Relaxed point defects in SrTa2N2 (R-3m)

Each is one defect in a periodic cell, named by the atoms that it adds and removes. Nearby atoms may have rearranged, and its site needn't be the most stable one. Unless it was free, the lattice is the bulk crystal's, which may come from another functional.

Cu in place of one Sr atom (CuN24Sr11Ta24), relaxed in r2SCAN:
60
Lattice="3.1692 -3.6594 -8.2447 -6.3383 1.8297 -8.2447 0 10.9783 0" pbc="T T T"
Cu -3.166 9.148 -15.482
N -3.162 5.501 -14.67
N -3.165 0.001 -14.636
Ta -3.165 1.837 -13.569
Ta -1.571 4.576 -13.569
Ta -1.566 -0.895 -13.505
Ta -3.166 7.296 -13.496
Ta 0.003 -1.823 -11.199
Ta -4.773 0.934 -11.204
Ta -1.583 0.923 -11.19
Ta -3.158 3.667 -11.21
Ta 0.01 3.664 -11.207
Ta -4.75 6.398 -11.19
Ta -1.572 6.405 -11.19
Ta -3.169 9.155 -11.179
N 1.582 -2.741 -10.175
N -4.737 2.76 -10.175
N -3.18 0.017 -10.068
N 0.012 -0.005 -10.078
N -1.592 2.751 -10.08
N 1.59 2.754 -10.079
N -3.172 5.482 -10.077
N 0.024 5.498 -10.082
N -4.758 8.243 -10.067
N -1.563 8.231 -10.066
Sr 1.648 -1.026 -8.275
Sr -1.583 -0.911 -8.258
Sr -3.292 1.842 -8.271
Sr 0.004 1.833 -8.265
Sr -4.808 4.465 -8.272
Sr -1.578 4.577 -8.259
Sr 1.656 4.681 -8.269
Sr -3.164 7.32 -8.255
Sr 0.132 7.323 -8.271
Sr -4.818 10.173 -8.264
N -1.601 0.926 -6.453
N 1.595 0.902 -6.452
N -3.176 3.661 -6.426
N 0.017 3.674 -6.45
N -4.751 6.39 -6.442
N -1.564 6.407 -6.443
N 1.588 6.403 -6.383
N 0.012 9.142 -6.435
N -3.179 9.163 -6.448
N -4.751 11.9 -6.383
Ta 0.001 0.007 -5.333
Ta -1.579 2.746 -5.329
Ta 1.587 2.742 -5.329
Ta -3.165 5.497 -5.315
Ta 0 5.481 -5.319
Ta -1.584 8.232 -5.329
Ta 1.564 8.245 -5.265
Ta -3.165 10.982 -5.324
Ta 0.005 1.807 -2.978
Ta -1.58 4.571 -2.956
Ta 0.002 7.315 -2.954
Ta -1.556 10.079 -2.969
N 0.002 9.138 -1.927
N 0 3.645 -1.837
Sr 0.003 5.488 -0.015

Cu in place of one Ta atom (CuN24Sr12Ta23), relaxed in r2SCAN:
60
Lattice="3.1692 -3.6594 -8.2447 -6.3383 1.8297 -8.2447 0 10.9783 0" pbc="T T T"
Sr -3.158 -1.829 -16.473
N -3.163 5.5 -14.661
N -3.165 0.005 -14.65
Ta -1.557 -0.893 -13.564
Ta -1.58 4.561 -13.553
Ta -3.159 7.287 -13.572
Ta -3.168 1.807 -13.523
Cu -3.168 9.133 -11.44
Ta -1.638 0.895 -11.152
Ta -3.164 3.684 -11.194
Ta 0.005 3.663 -11.184
Ta -4.758 6.463 -11.156
Ta -1.57 6.466 -11.156
Ta -0.041 -1.866 -11.149
Ta -4.692 0.898 -11.149
N 1.605 -2.744 -10.087
N -0.018 -0.009 -10.072
N 1.571 2.747 -10.089
N -4.758 2.763 -10.086
N -1.572 2.765 -10.089
N -3.165 5.516 -10.073
N 0.013 5.477 -10.085
N -3.163 0.151 -10.022
N -4.873 8.165 -10.03
N -1.454 8.162 -10.029
Sr -3.165 7.341 -8.271
Sr -4.732 10.058 -8.268
Sr -1.596 10.057 -8.264
Sr 1.586 -0.917 -8.237
Sr -0.001 1.83 -8.24
Sr 3.143 1.813 -8.199
Sr -3.164 1.868 -8.201
Sr -4.753 4.585 -8.239
Sr -1.578 4.583 -8.235
Sr 1.592 4.573 -8.239
Sr 0.035 7.3 -8.204
N -1.575 0.915 -6.427
N 1.575 0.918 -6.415
N -3.175 3.668 -6.401
N -0.001 3.656 -6.422
N -4.746 6.416 -6.428
N -1.59 6.409 -6.428
N 1.596 6.399 -6.401
N -3.16 9.144 -6.428
N 0.012 9.144 -6.412
N -4.744 11.892 -6.413
Ta -0.015 0.009 -5.308
Ta 1.583 2.73 -5.302
Ta -1.565 2.757 -5.303
Ta -3.153 5.507 -5.309
Ta 0.026 5.502 -5.279
Ta -1.597 8.244 -5.311
Ta 1.565 8.25 -5.319
Ta -3.187 10.992 -5.286
Ta -1.599 4.566 -2.951
Ta 0.004 1.831 -2.936
Ta 0.054 7.282 -2.905
Ta -1.558 10.054 -2.949
N -0.006 3.651 -1.839
N 0.025 9.14 -1.826

Cu in place of one N atom (CuN23Sr12Ta24), relaxed in r2SCAN:
60
Lattice="3.1692 -3.6594 -8.2447 -6.3383 1.8297 -8.2447 0 10.9783 0" pbc="T T T"
N -3.171 0 -14.676
N -3.212 5.474 -14.637
Ta -3.142 7.299 -13.57
Ta -1.583 -0.861 -13.544
Ta -3.216 1.803 -13.543
Ta -1.776 4.461 -13.48
Ta 0.007 -1.817 -11.184
Ta -4.757 0.92 -11.195
Ta -1.586 0.926 -11.196
Ta -3.182 3.645 -11.168
Ta 0 3.666 -11.17
Ta -4.759 6.397 -11.196
Ta -1.573 6.396 -11.192
Ta -3.167 9.153 -11.188
N 1.583 -2.742 -10.06
N -3.169 0.003 -10.073
N 0.021 0.029 -10.077
N -4.77 2.734 -10.055
N -1.581 2.742 -10.06
N 1.586 2.748 -10.06
N -3.17 5.467 -10.079
N -0.004 5.489 -10.059
N -4.741 8.222 -10.065
N -1.581 8.232 -10.069
Sr -1.499 -0.861 -8.364
Sr -3.168 7.217 -8.362
Sr -4.837 10.111 -8.362
Sr 3.162 -3.649 -8.238
Sr 1.598 -0.911 -8.241
Sr -3.17 1.815 -8.238
Sr 0.007 1.841 -8.234
Sr -4.761 4.562 -8.24
Sr -1.579 4.563 -8.243
Sr 1.572 4.575 -8.245
Sr -6.326 7.323 -8.237
Sr -0.012 7.326 -8.244
Cu -3.168 9.145 -6.462
N 1.552 0.898 -6.424
N -1.575 0.963 -6.393
N -3.169 3.695 -6.423
N -0.001 3.66 -6.43
N -4.787 6.371 -6.393
N -1.552 6.373 -6.396
N 1.615 6.387 -6.425
N 0.042 9.137 -6.394
N -4.764 11.938 -6.396
Ta -0.029 -0.017 -5.323
Ta 1.537 2.716 -5.294
Ta -1.583 2.798 -5.295
Ta -3.168 5.52 -5.323
Ta 0.047 5.461 -5.298
Ta 1.63 8.206 -5.3
Ta -1.39 8.121 -5.241
Ta -3.171 11.198 -5.239
Ta -0.003 1.833 -2.932
Ta -1.575 4.581 -2.936
Ta 0.003 7.311 -2.938
Ta -1.596 10.067 -2.933
N 0.003 3.659 -1.819
N -0.02 9.161 -1.835
